Relaxed structures from a DFT study of an adatom of H on free-standing monolayer 1T-HfSe2

They can include metastable forms and reference structures, such as a clean host or a free molecule. Learned potentials proposed many of the starting structures, and made any amorphous part.

A slab (HHf36Se72, charge +2, net moment 1 μB), relaxed in r2SCAN+rVV10:
109
Lattice="22.5286 0 0 -11.2643 19.5103 0 0 0 19" pbc="T T F"
Se 1.962 1.132 7.265
Se 5.655 1.096 7.322
Se 9.389 1.093 7.325
Se 13.123 1.095 7.318
Se 16.822 1.13 7.264
Se 20.654 1.053 7.322
Se 0.015 4.341 7.304
Se 3.777 4.349 7.321
Se 7.518 4.34 7.333
Se 11.26 4.34 7.332
Se 15.002 4.349 7.318
Se 18.765 4.341 7.302
Se -1.874 7.592 7.304
Se 1.887 7.589 7.317
Se 5.641 7.584 7.325
Se 9.389 7.581 7.332
Se 13.137 7.584 7.324
Se 16.892 7.59 7.315
Se -3.752 10.84 7.31
Se 0.003 10.84 7.31
Se 3.76 10.833 7.315
Se 7.511 10.816 7.318
Se 11.268 10.817 7.319
Se 15.019 10.834 7.316
Se 9.39 14 7.263
Se -5.627 14.091 7.305
Se -1.875 14.092 7.31
Se 1.877 14.09 7.303
Se 5.636 14.078 7.301
Se 13.142 14.079 7.303
Se -3.748 17.349 7.317
Se -0.003 17.349 7.315
Se -7.496 17.352 7.305
Se 3.747 17.351 7.301
Se 7.539 17.359 7.322
Se 11.239 17.36 7.321
Hf 0.153 0.088 8.758
Hf 18.627 0.087 8.763
Hf -1.874 3.264 8.837
Hf 9.389 16.087 8.761
Hf -9.374 16.253 8.837
Hf 5.624 16.254 8.836
Hf 3.815 0.001 8.882
Hf 7.528 0.001 8.884
Hf 11.25 0.001 8.882
Hf 14.962 0.001 8.877
Hf 1.909 3.303 8.881
Hf 5.65 3.262 8.896
Hf 9.389 3.257 8.898
Hf 13.128 3.262 8.893
Hf 16.869 3.303 8.877
Hf -3.748 6.515 8.861
Hf -0.002 6.516 8.862
Hf 3.765 6.518 8.884
Hf 7.515 6.502 8.898
Hf 11.263 6.503 8.897
Hf 15.014 6.518 8.881
Hf 5.626 9.742 8.882
Hf 9.389 9.738 8.893
Hf 13.152 9.742 8.882
Hf -5.625 9.759 8.87
Hf -1.875 9.76 8.869
Hf 1.875 9.759 8.87
Hf -7.495 13.006 8.862
Hf -3.748 13.005 8.87
Hf -0.002 13.005 8.869
Hf 3.745 13.006 8.86
Hf 7.482 12.957 8.877
Hf 11.295 12.957 8.879
Hf -5.622 16.25 8.863
Hf 1.872 16.249 8.86
Hf -1.875 16.254 8.871
Se 9.391 18.427 10.27
Se 0.01 2.159 10.395
Se 3.761 2.171 10.435
Se 11.265 2.164 10.449
Se 15.018 2.17 10.431
Se 18.768 2.16 10.395
Se -1.875 5.41 10.415
Se 1.874 5.43 10.439
Se 13.147 5.424 10.449
Se 16.904 5.429 10.437
Se -3.749 8.67 10.428
Se -0.001 8.671 10.428
Se 3.751 8.677 10.443
Se 7.507 8.673 10.45
Se 11.272 8.672 10.45
Se 15.028 8.676 10.442
Se -5.63 11.927 10.428
Se -1.875 11.924 10.43
Se 1.88 11.928 10.428
Se 5.624 11.925 10.437
Se 9.389 11.92 10.432
Se 13.154 11.924 10.438
Se -7.517 15.181 10.416
Se -3.755 15.174 10.429
Se 0.006 15.174 10.428
Se 3.766 15.181 10.414
Se 7.522 15.173 10.393
Se 11.254 15.173 10.395
Se -9.389 18.439 10.395
Se -5.624 18.418 10.44
Se -1.874 18.42 10.443
Se 1.876 18.418 10.436
Se 5.637 18.438 10.394
Se 7.515 2.165 10.451
Se 5.632 5.425 10.451
Se 9.39 5.421 10.458
H 9.387 18.428 11.737

A slab (HHf36Se72, charge +1), relaxed in r2SCAN+rVV10:
109
Lattice="22.5286 0 0 -11.2643 19.5103 0 0 0 19" pbc="T T F"
H 20.653 1.088 7.269
Se -3.76 10.838 8.547
Se 0.007 10.838 8.547
Se -5.635 14.086 8.545
Se -1.876 14.091 8.539
Se 1.882 14.087 8.547
Se -3.75 17.349 8.545
Se -0.001 17.349 8.547
Se 1.873 1.074 8.602
Se 5.639 1.095 8.558
Se 9.389 1.094 8.555
Se 13.137 1.096 8.561
Se 16.9 1.074 8.603
Se -0.01 4.338 8.602
Se 3.747 4.331 8.583
Se 7.508 4.338 8.571
Se 11.269 4.339 8.573
Se 15.028 4.332 8.585
Se 18.786 4.338 8.603
Se -1.877 7.59 8.565
Se 1.89 7.587 8.559
Se 5.634 7.584 8.571
Se 9.389 7.587 8.571
Se 13.142 7.584 8.574
Se 16.885 7.586 8.561
Se 3.764 10.834 8.555
Se 7.514 10.84 8.57
Se 11.262 10.84 8.571
Se 15.012 10.833 8.555
Se 5.639 14.08 8.557
Se 9.387 14.101 8.581
Se 13.136 14.08 8.557
Se -7.505 17.342 8.562
Se 3.752 17.342 8.564
Se 7.502 17.351 8.601
Se 11.272 17.353 8.601
Se 20.652 1.083 8.734
Hf 3.818 0 10.114
Hf 7.528 0.001 10.112
Hf 11.249 0.001 10.114
Hf 14.958 -0.001 10.116
Hf 5.641 3.263 10.136
Hf 9.387 3.259 10.129
Hf 13.134 3.263 10.139
Hf 3.769 6.505 10.136
Hf 7.515 6.507 10.13
Hf 11.261 6.507 10.132
Hf 15.008 6.505 10.139
Hf -3.784 6.556 10.117
Hf 0.031 6.557 10.115
Hf -5.64 9.769 10.114
Hf -1.877 9.774 10.1
Hf 1.887 9.769 10.113
Hf 5.639 9.752 10.127
Hf 9.388 9.751 10.129
Hf 13.137 9.752 10.129
Hf -7.501 12.993 10.112
Hf -3.75 13.009 10.096
Hf -0.003 13.009 10.097
Hf 3.748 12.992 10.113
Hf 7.515 12.994 10.134
Hf 11.261 12.995 10.134
Hf -9.356 16.207 10.112
Hf -5.615 16.249 10.098
Hf 1.86 16.248 10.101
Hf 5.6 16.206 10.114
Hf -1.877 16.254 10.097
Hf 1.888 3.257 10.158
Hf 16.886 3.257 10.161
Hf -1.877 3.429 10.235
Hf 9.387 16.245 10.157
Hf -11.109 19.422 10.237
Hf 7.356 19.42 10.234
Se -0.025 2.152 11.672
Se 3.765 2.158 11.69
Se 7.514 2.161 11.679
Se 11.261 2.161 11.681
Se 15.011 2.158 11.693
Se 18.803 2.151 11.671
Se 1.874 5.433 11.691
Se 5.634 5.421 11.692
Se 9.387 5.42 11.688
Se 13.141 5.421 11.695
Se 16.902 5.432 11.694
Se -1.876 5.513 11.731
Se -3.754 8.695 11.674
Se 0.002 8.695 11.674
Se 3.752 8.679 11.679
Se 7.51 8.672 11.687
Se 11.265 8.673 11.688
Se 15.024 8.679 11.681
Se -5.624 11.928 11.669
Se -1.877 11.93 11.66
Se 1.871 11.927 11.67
Se 5.626 11.923 11.678
Se 9.388 11.921 11.691
Se 13.15 11.925 11.679
Se -7.488 15.163 11.671
Se -3.748 15.171 11.659
Se -0.006 15.171 11.661
Se 3.736 15.162 11.674
Se 7.497 15.171 11.69
Se 11.279 15.172 11.689
Se -9.303 18.378 11.729
Se -5.611 18.415 11.672
Se -1.877 18.418 11.67
Se 1.857 18.415 11.675
Se 5.552 18.378 11.73
Se 9.387 18.458 11.67

A slab (HHf36Se72, charge +1), relaxed in r2SCAN+rVV10:
109
Lattice="22.5286 0 0 -11.2643 19.5103 0 0 0 19" pbc="T T F"
Se 20.572 1.13 7.721
Se 1.898 1.053 7.82
Se 5.67 1.106 7.811
Se 9.396 1.095 7.827
Se 13.14 1.095 7.821
Se 16.882 1.095 7.809
Se -0.006 4.337 7.8
Se 3.767 4.334 7.812
Se 7.517 4.341 7.835
Se 11.263 4.341 7.84
Se 15.009 4.342 7.83
Se 18.757 4.343 7.809
Se -1.885 7.587 7.806
Se 1.885 7.587 7.8
Se 5.641 7.585 7.823
Se 9.391 7.586 7.837
Se 13.137 7.586 7.84
Se 16.887 7.584 7.821
Se -3.762 10.835 7.81
Se 0.002 10.838 7.799
Se 3.761 10.836 7.807
Se 7.517 10.833 7.823
Se 11.264 10.83 7.835
Se 15.015 10.827 7.827
Se 13.142 14.048 7.812
Se -5.64 14.084 7.808
Se -1.877 14.091 7.798
Se 1.88 14.09 7.799
Se 5.637 14.085 7.8
Se 9.395 14.082 7.812
Se 7.506 17.348 7.8
Se 11.302 17.341 7.821
Se -7.532 17.356 7.839
Se -3.752 17.353 7.808
Se 0.001 17.352 7.81
Se 3.752 17.35 7.806
Hf 22.366 0.095 9.153
Hf 3.841 0.053 9.327
Hf 1.881 3.269 9.349
Hf 0.008 6.52 9.346
Hf 5.622 16.244 9.346
Hf 9.374 16.248 9.35
Hf 13.138 16.159 9.327
Hf 7.546 0 9.387
Hf 11.267 0 9.38
Hf 14.991 0.001 9.371
Hf -1.911 3.321 9.37
Hf 5.651 3.284 9.397
Hf 9.396 3.259 9.401
Hf 13.137 3.259 9.396
Hf 16.878 3.262 9.386
Hf -3.77 6.528 9.371
Hf 3.756 6.513 9.366
Hf 7.515 6.512 9.394
Hf 11.264 6.504 9.404
Hf 15.012 6.505 9.396
Hf 9.383 9.747 9.394
Hf 13.14 9.745 9.401
Hf -5.631 9.754 9.38
Hf -1.872 9.761 9.355
Hf 1.879 9.761 9.36
Hf 5.63 9.757 9.375
Hf -7.491 12.976 9.387
Hf -3.745 13.006 9.356
Hf 0.002 13.006 9.355
Hf 3.751 13.003 9.36
Hf 7.502 13.002 9.367
Hf 11.246 12.975 9.397
Hf -5.62 16.252 9.35
Hf -1.872 16.251 9.356
Hf 1.875 16.252 9.355
Hf 7.434 19.505 9.371
Se -0.014 2.117 10.861
Se 3.743 2.168 10.918
Se 7.51 2.166 10.945
Se 11.267 2.161 10.948
Se 15.02 2.161 10.94
Se 18.775 2.168 10.913
Se -1.868 5.424 10.926
Se 1.869 5.411 10.914
Se 5.622 5.427 10.946
Se 16.903 5.423 10.94
Se -3.744 8.673 10.931
Se 0.001 8.669 10.914
Se 3.748 8.671 10.925
Se 7.501 8.677 10.948
Se 15.027 8.673 10.948
Se -5.618 11.924 10.935
Se -1.874 11.924 10.915
Se 1.877 11.924 10.918
Se 5.629 11.93 10.925
Se 9.376 11.929 10.946
Se 13.144 11.925 10.945
Se -7.504 15.171 10.919
Se -3.754 15.175 10.915
Se 0.001 15.172 10.915
Se 3.758 15.175 10.914
Se 7.513 15.187 10.915
Se 11.259 15.185 10.919
Se -5.626 18.425 10.919
Se -1.871 18.414 10.935
Se 1.881 18.417 10.931
Se 5.633 18.417 10.926
Se 9.424 18.464 10.861
Se 9.384 5.422 10.957
Se 13.144 5.419 10.956
Se 11.261 8.673 10.957
Se -9.144 18.286 11.132
H -10.431 19.023 11.279

A slab (HHf36Se72, net moment 1 μB), relaxed in r2SCAN+rVV10:
109
Lattice="22.5286 0 0 -11.2643 19.5103 0 0 0 19" pbc="T T F"
Se 1.955 1.132 7.27
Se 5.652 1.1 7.342
Se 9.387 1.095 7.343
Se 13.122 1.099 7.345
Se 16.82 1.131 7.272
Se 20.65 1.064 7.339
Se 0.012 4.342 7.325
Se 3.775 4.349 7.344
Se 14.998 4.348 7.347
Se 18.76 4.342 7.326
Se -1.878 7.59 7.322
Se 1.885 7.589 7.338
Se 5.64 7.584 7.345
Se 13.134 7.584 7.345
Se 16.888 7.589 7.339
Se -3.756 10.84 7.33
Se 0.002 10.841 7.33
Se 3.759 10.834 7.337
Se 7.511 10.815 7.342
Se 11.263 10.816 7.341
Se 15.015 10.834 7.336
Se 9.387 14.002 7.266
Se -5.632 14.092 7.319
Se -1.877 14.094 7.33
Se 1.877 14.093 7.32
Se 5.636 14.081 7.322
Se 13.138 14.079 7.32
Se -7.499 17.354 7.321
Se -3.751 17.351 7.336
Se -0.003 17.351 7.337
Se 3.745 17.355 7.323
Se 7.531 17.359 7.341
Se 11.241 17.358 7.339
Se 7.516 4.341 7.36
Se 11.259 4.341 7.361
Se 9.387 7.581 7.361
Hf 0.152 0.092 8.78
Hf 18.623 0.093 8.784
Hf 9.387 16.081 8.777
Hf 3.807 0.004 8.898
Hf 7.523 0.002 8.902
Hf 11.25 0.002 8.903
Hf 14.965 0.004 8.901
Hf -1.877 3.264 8.855
Hf 1.906 3.301 8.901
Hf 5.646 3.261 8.917
Hf 9.387 3.258 8.924
Hf 13.127 3.262 8.919
Hf 16.867 3.296 8.903
Hf -3.752 6.512 8.884
Hf -0.003 6.515 8.883
Hf 3.762 6.518 8.905
Hf 7.514 6.502 8.924
Hf 11.261 6.503 8.925
Hf 15.013 6.517 8.907
Hf 5.626 9.744 8.903
Hf 9.386 9.74 8.917
Hf 13.148 9.744 8.903
Hf -5.629 9.76 8.89
Hf -1.878 9.759 8.886
Hf 1.875 9.76 8.889
Hf -7.503 13.009 8.879
Hf -3.753 13.008 8.885
Hf -0.002 13.007 8.886
Hf 3.747 13.01 8.88
Hf 7.483 12.96 8.895
Hf 11.288 12.958 8.896
Hf -9.383 16.257 8.85
Hf -5.629 16.254 8.879
Hf -1.878 16.257 8.889
Hf 1.872 16.254 8.881
Hf 5.627 16.26 8.854
Se 9.388 18.427 10.268
Se 0.006 2.161 10.415
Se 18.768 2.161 10.418
Se -1.878 5.409 10.435
Se -3.752 8.673 10.445
Se -0.003 8.673 10.445
Se -5.633 11.929 10.443
Se -1.877 11.926 10.448
Se 1.878 11.929 10.444
Se -7.521 15.183 10.43
Se -3.758 15.175 10.443
Se 0.003 15.175 10.444
Se 3.766 15.183 10.432
Se 7.521 15.173 10.411
Se 11.253 15.175 10.411
Se -9.391 18.439 10.412
Se 5.636 18.439 10.415
Se 3.757 2.171 10.454
Se 7.51 2.163 10.472
Se 11.263 2.163 10.473
Se 15.016 2.172 10.458
Se 1.871 5.428 10.466
Se 5.627 5.425 10.473
Se 9.387 5.421 10.488
Se 13.146 5.425 10.474
Se 16.903 5.428 10.467
Se 3.747 8.679 10.461
Se 7.503 8.675 10.472
Se 11.27 8.675 10.473
Se 15.027 8.679 10.461
Se 5.625 11.928 10.462
Se 9.387 11.922 10.452
Se 13.149 11.928 10.461
Se -5.63 18.42 10.461
Se -1.878 18.418 10.459
Se 1.875 18.421 10.464
H 9.393 18.439 11.734

A slab (HHf36Se72, net moment 1 μB), relaxed in r2SCAN+rVV10:
109
Lattice="22.5286 0 0 -11.2643 19.5103 0 0 0 19" pbc="T T F"
Se 1.958 1.128 7.269
Se 5.654 1.095 7.337
Se 9.389 1.089 7.333
Se 13.124 1.093 7.333
Se 16.82 1.127 7.264
Se 20.654 1.059 7.34
Se 0.015 4.342 7.319
Se 3.777 4.349 7.334
Se 7.517 4.34 7.343
Se 11.26 4.339 7.339
Se 15.002 4.347 7.328
Se 18.765 4.34 7.315
Se -1.875 7.591 7.318
Se 1.885 7.591 7.335
Se 5.639 7.588 7.335
Se 9.388 7.584 7.343
Se 13.138 7.587 7.328
Se 16.893 7.591 7.329
Se -3.753 10.841 7.333
Se 0.002 10.84 7.335
Se 3.758 10.835 7.341
Se 7.51 10.82 7.342
Se 11.265 10.821 7.339
Se 15.019 10.836 7.336
Se 9.388 14.002 7.278
Se -5.629 14.091 7.326
Se -1.877 14.091 7.336
Se 1.877 14.089 7.328
Se 5.635 14.077 7.331
Se 13.141 14.079 7.329
Se -3.75 17.346 7.339
Se -0.003 17.345 7.338
Se 3.746 17.349 7.326
Se -7.497 17.35 7.327
Se 7.529 17.351 7.343
Se 11.245 17.354 7.349
Hf 0.158 0.091 8.783
Hf 18.621 0.088 8.778
Hf -1.875 3.26 8.85
Hf 9.386 16.083 8.79
Hf 3.814 0.003 8.898
Hf 7.526 0.001 8.898
Hf 11.251 0.001 8.897
Hf 14.965 0.003 8.894
Hf 1.91 3.301 8.893
Hf 5.65 3.261 8.905
Hf 9.39 3.257 8.905
Hf 13.13 3.261 8.899
Hf 16.87 3.298 8.887
Hf -3.75 6.51 8.874
Hf -0.002 6.512 8.879
Hf 3.765 6.517 8.897
Hf 7.516 6.502 8.907
Hf 11.262 6.502 8.902
Hf 15.014 6.516 8.888
Hf 5.627 9.743 8.902
Hf 9.389 9.739 8.908
Hf 13.15 9.743 8.896
Hf -5.627 9.757 8.887
Hf -1.877 9.757 8.889
Hf 1.875 9.758 8.892
Hf -7.5 13.006 8.886
Hf -3.752 13.006 8.893
Hf -0.002 13.006 8.894
Hf 3.747 13.006 8.889
Hf 7.485 12.958 8.905
Hf 11.292 12.96 8.903
Hf -9.378 16.256 8.862
Hf -5.626 16.252 8.887
Hf -1.877 16.255 8.893
Hf 1.873 16.252 8.886
Hf 5.626 16.255 8.862
Se 9.387 18.43 10.271
Se 0.011 2.164 10.411
Se 3.763 2.174 10.447
Se 15.015 2.174 10.442
Se 18.767 2.162 10.407
Se -1.877 5.408 10.428
Se -3.752 8.667 10.442
Se -0.002 8.668 10.445
Se -5.631 11.923 10.448
Se -7.517 15.181 10.44
Se -3.756 15.174 10.45
Se 0.002 15.174 10.45
Se 3.764 15.181 10.44
Se 7.522 15.173 10.422
Se 11.255 15.173 10.421
Se -9.386 18.441 10.417
Se 5.637 18.441 10.415
Se 7.515 2.167 10.46
Se 11.265 2.167 10.457
Se 1.876 5.427 10.458
Se 5.633 5.425 10.46
Se 9.39 5.42 10.468
Se 13.146 5.424 10.454
Se 16.901 5.426 10.452
Se 3.749 8.674 10.459
Se 7.508 8.67 10.463
Se 11.272 8.669 10.459
Se 15.027 8.672 10.452
Se -1.877 11.921 10.454
Se 1.877 11.924 10.45
Se 5.625 11.922 10.468
Se 9.389 11.915 10.454
Se 13.152 11.92 10.464
Se -5.625 18.423 10.464
Se -1.875 18.421 10.458
Se 1.875 18.423 10.461
H 9.37 18.425 11.736

A slab (HHf36Se72, net moment 1 μB), relaxed in r2SCAN+rVV10:
109
Lattice="22.5286 0 0 -11.2643 19.5103 0 0 0 19" pbc="T T F"
Se 20.597 1.119 7.741
Se 1.888 1.066 7.823
Se 5.667 1.11 7.804
Se 9.394 1.096 7.827
Se 13.142 1.094 7.819
Se 16.888 1.095 7.815
Se -0.006 4.339 7.801
Se 3.764 4.339 7.816
Se 7.516 4.343 7.828
Se 11.265 4.343 7.835
Se 15.015 4.342 7.824
Se 18.763 4.344 7.814
Se -1.882 7.59 7.814
Se 1.88 7.59 7.808
Se 5.639 7.589 7.824
Se 9.391 7.588 7.832
Se 13.139 7.589 7.834
Se 16.891 7.588 7.818
Se -3.76 10.839 7.813
Se 0.001 10.842 7.811
Se 3.758 10.841 7.813
Se 7.515 10.838 7.823
Se 11.264 10.835 7.827
Se 15.016 10.832 7.825
Se -5.638 14.09 7.814
Se -1.877 14.095 7.807
Se 1.879 14.095 7.811
Se 5.635 14.093 7.808
Se 9.393 14.086 7.815
Se 13.139 14.053 7.803
Se 11.288 17.348 7.821
Se -7.532 17.359 7.83
Se -3.754 17.354 7.815
Se 0.001 17.353 7.814
Se 3.754 17.351 7.814
Se 7.508 17.352 7.801
Hf 22.396 0.08 9.206
Hf 3.834 0.056 9.324
Hf 13.136 16.167 9.323
Hf 7.539 0.004 9.387
Hf 11.269 0.004 9.382
Hf 15.003 0.004 9.374
Hf 18.72 0.002 9.377
Hf -1.902 3.303 9.377
Hf 1.88 3.266 9.358
Hf 5.647 3.281 9.393
Hf 9.397 3.258 9.395
Hf 13.144 3.257 9.39
Hf 16.89 3.259 9.383
Hf -3.763 6.521 9.373
Hf 0.003 6.51 9.359
Hf 3.754 6.513 9.369
Hf 7.516 6.512 9.389
Hf 11.27 6.504 9.394
Hf 15.019 6.505 9.389
Hf 13.145 9.749 9.393
Hf -5.629 9.755 9.381
Hf -1.876 9.76 9.367
Hf 1.876 9.762 9.369
Hf 5.631 9.76 9.376
Hf 9.387 9.751 9.389
Hf -7.495 12.984 9.385
Hf -3.75 13.009 9.365
Hf -0.001 13.011 9.368
Hf 3.752 13.011 9.369
Hf 7.504 13.008 9.368
Hf 11.25 12.986 9.392
Hf -5.627 16.26 9.361
Hf -1.873 16.259 9.366
Hf 1.878 16.26 9.367
Hf 5.632 16.259 9.36
Hf 9.381 16.255 9.357
Se -0.006 2.136 10.884
Se 3.749 2.168 10.929
Se 7.512 2.17 10.942
Se 11.269 2.166 10.949
Se 15.022 2.165 10.939
Se 18.776 2.171 10.931
Se -1.87 5.425 10.937
Se 1.876 5.416 10.922
Se 5.626 5.428 10.944
Se 9.387 5.424 10.949
Se 16.904 5.424 10.938
Se -3.745 8.675 10.934
Se 0.002 8.671 10.925
Se 3.752 8.673 10.928
Se 7.505 8.678 10.945
Se 11.264 8.675 10.949
Se 15.026 8.674 10.948
Se -5.621 11.927 10.941
Se -1.875 11.928 10.924
Se 1.878 11.927 10.926
Se 5.633 11.931 10.928
Se 9.38 11.929 10.944
Se 13.145 11.925 10.941
Se -7.509 15.173 10.921
Se -3.758 15.18 10.925
Se 0.001 15.176 10.924
Se 3.76 15.179 10.925
Se 7.517 15.184 10.921
Se 11.265 15.184 10.929
Se -5.628 18.432 10.921
Se -1.872 18.42 10.942
Se 1.883 18.422 10.935
Se 5.636 18.424 10.937
Se 9.417 18.453 10.884
Se 13.146 5.421 10.952
Se -9.168 18.304 11.107
H -10.462 19.059 11.259

A slab (HHf36Se72, charge +1), relaxed in HSE06:
109
Lattice="22.623 0 0 -11.3115 19.5921 0 0 0 19" pbc="T T F"
H 20.734 1.09 7.271
Se -3.777 10.883 8.538
Se 0.008 10.883 8.538
Se -5.66 14.145 8.537
Se 1.891 14.145 8.538
Se -1.885 14.15 8.528
Se -3.767 17.423 8.538
Se -0.001 17.423 8.538
Se 1.885 1.079 8.593
Se 5.664 1.101 8.553
Se 9.427 1.1 8.551
Se 13.191 1.1 8.554
Se 16.97 1.078 8.598
Se 15.091 4.35 8.581
Se -0.011 4.358 8.597
Se 3.763 4.351 8.58
Se 7.54 4.357 8.57
Se 11.315 4.357 8.57
Se 18.864 4.358 8.598
Se -1.885 7.623 8.558
Se 1.899 7.619 8.554
Se 5.657 7.617 8.57
Se 9.427 7.62 8.569
Se 13.196 7.616 8.57
Se 16.955 7.619 8.555
Se 3.781 10.88 8.551
Se 7.545 10.886 8.571
Se 11.308 10.885 8.569
Se 15.074 10.879 8.551
Se 5.663 14.139 8.554
Se 13.191 14.138 8.553
Se 9.426 14.16 8.581
Se -7.537 17.414 8.555
Se 3.769 17.414 8.558
Se 7.532 17.424 8.597
Se 11.32 17.421 8.593
Se 20.736 1.09 8.734
Hf 3.836 0 10.108
Hf 7.56 0.001 10.109
Hf 11.295 0.001 10.109
Hf 15.018 0 10.111
Hf 5.664 3.277 10.134
Hf 9.427 3.272 10.128
Hf 13.189 3.277 10.135
Hf 3.784 6.533 10.135
Hf 7.546 6.534 10.129
Hf 11.308 6.534 10.129
Hf 15.069 6.532 10.135
Hf -3.802 6.587 10.111
Hf 0.032 6.587 10.11
Hf -5.665 9.812 10.109
Hf -1.885 9.816 10.092
Hf 1.895 9.812 10.109
Hf 5.662 9.793 10.128
Hf 9.427 9.792 10.129
Hf 13.192 9.793 10.127
Hf -7.532 13.047 10.109
Hf 3.763 13.046 10.109
Hf 7.547 13.049 10.136
Hf 11.307 13.049 10.134
Hf -3.766 13.064 10.088
Hf -0.004 13.064 10.087
Hf -9.393 16.272 10.108
Hf -5.639 16.317 10.09
Hf -1.885 16.323 10.087
Hf 1.868 16.317 10.091
Hf 5.623 16.272 10.111
Hf 1.895 3.271 10.156
Hf 16.958 3.271 10.158
Hf -1.885 3.452 10.231
Hf 9.427 16.316 10.157
Hf -11.151 19.5 10.222
Hf 7.381 19.499 10.231
Se -0.028 2.158 11.662
Se 3.78 2.166 11.688
Se 7.545 2.17 11.678
Se 11.308 2.17 11.678
Se 15.073 2.167 11.689
Se 18.883 2.16 11.666
Se 5.658 5.443 11.692
Se 9.427 5.442 11.688
Se 13.196 5.444 11.693
Se -1.884 5.54 11.729
Se 1.881 5.456 11.689
Se 16.972 5.457 11.69
Se -3.769 8.733 11.67
Se 0 8.733 11.67
Se 3.766 8.715 11.679
Se 7.541 8.708 11.688
Se 11.313 8.708 11.688
Se 15.088 8.716 11.678
Se -5.646 11.979 11.665
Se -1.885 11.982 11.653
Se 1.876 11.979 11.665
Se 5.647 11.975 11.679
Se 9.428 11.971 11.692
Se 13.206 11.975 11.677
Se -7.519 15.228 11.668
Se -3.763 15.235 11.652
Se -0.006 15.235 11.652
Se 3.75 15.227 11.67
Se 7.528 15.237 11.689
Se 11.327 15.236 11.688
Se -9.343 18.456 11.724
Se -5.635 18.492 11.668
Se -1.885 18.493 11.665
Se 1.865 18.491 11.67
Se 5.573 18.456 11.729
Se 9.429 18.539 11.663

A slab (HHf36Se72, charge +1), relaxed in HSE06:
109
Lattice="22.623 0 0 -11.3115 19.5921 0 0 0 19" pbc="T T F"
Se 20.65 1.139 7.713
Se 1.908 1.054 7.82
Se 5.692 1.11 7.809
Se 9.436 1.099 7.824
Se 13.194 1.099 7.82
Se 16.951 1.101 7.809
Se -0.009 4.356 7.8
Se 3.782 4.351 7.81
Se 7.548 4.359 7.831
Se 11.31 4.359 7.837
Se 15.072 4.36 7.831
Se 18.834 4.362 7.809
Se -1.894 7.619 7.807
Se 1.891 7.619 7.8
Se 5.663 7.617 7.82
Se 9.429 7.617 7.833
Se 13.192 7.618 7.837
Se 16.957 7.616 7.82
Se -3.777 10.879 7.81
Se 0.002 10.883 7.801
Se 3.775 10.882 7.807
Se 7.547 10.879 7.82
Se 11.311 10.877 7.832
Se 15.078 10.871 7.824
Se -5.662 14.141 7.806
Se -1.884 14.149 7.798
Se 1.887 14.149 7.801
Se 5.658 14.145 7.8
Se 9.434 14.141 7.81
Se 13.197 14.107 7.809
Se -7.564 17.429 7.84
Se -3.766 17.425 7.807
Se 0.001 17.424 7.81
Se 3.766 17.423 7.807
Se 7.535 17.422 7.8
Se 11.351 17.413 7.821
Hf 22.449 0.1 9.143
Hf 3.86 0.052 9.331
Hf 1.888 3.281 9.347
Hf 0.007 6.548 9.347
Hf 13.195 16.224 9.33
Hf -5.643 16.318 9.349
Hf 5.644 16.312 9.348
Hf 9.413 16.316 9.347
Hf 7.579 0 9.384
Hf 11.314 0 9.38
Hf 15.051 0.001 9.373
Hf -1.922 3.338 9.371
Hf 5.675 3.297 9.395
Hf 9.434 3.273 9.399
Hf 13.191 3.273 9.396
Hf 16.948 3.277 9.388
Hf 3.771 6.54 9.366
Hf 7.546 6.539 9.39
Hf 11.31 6.532 9.401
Hf 15.073 6.532 9.396
Hf -3.787 6.557 9.373
Hf -5.655 9.794 9.38
Hf -1.881 9.802 9.358
Hf 1.886 9.802 9.362
Hf 5.653 9.797 9.374
Hf 9.421 9.787 9.39
Hf 13.195 9.785 9.399
Hf -7.522 13.029 9.384
Hf 11.293 13.028 9.395
Hf -3.76 13.06 9.357
Hf 0.002 13.06 9.359
Hf 3.766 13.057 9.362
Hf 7.533 13.056 9.366
Hf -1.879 16.319 9.357
Hf 1.882 16.32 9.359
Hf 7.46 19.588 9.371
Se -0.016 2.12 10.857
Se 3.758 2.179 10.919
Se 7.541 2.175 10.944
Se 11.313 2.17 10.949
Se 15.081 2.171 10.942
Se 18.853 2.177 10.915
Se -1.877 5.447 10.929
Se 1.876 5.431 10.915
Se 16.972 5.447 10.942
Se 5.646 5.45 10.945
Se -3.761 8.71 10.933
Se 0.001 8.705 10.917
Se 3.764 8.706 10.926
Se 7.533 8.712 10.946
Se 15.088 8.71 10.949
Se -5.642 11.973 10.936
Se -1.883 11.974 10.919
Se 1.884 11.973 10.921
Se 5.653 11.979 10.926
Se 9.414 11.978 10.945
Se 13.199 11.974 10.944
Se -7.534 15.231 10.919
Se -3.77 15.238 10.916
Se 0 15.236 10.919
Se 3.773 15.239 10.918
Se 11.304 15.249 10.919
Se 7.545 15.251 10.915
Se -5.646 18.501 10.919
Se -1.879 18.492 10.936
Se 1.888 18.495 10.934
Se 5.656 18.495 10.929
Se 9.466 18.546 10.857
Se 9.422 5.445 10.955
Se 13.197 5.442 10.957
Se 11.307 8.71 10.955
Se -9.164 18.352 11.143
H -10.447 19.09 11.287
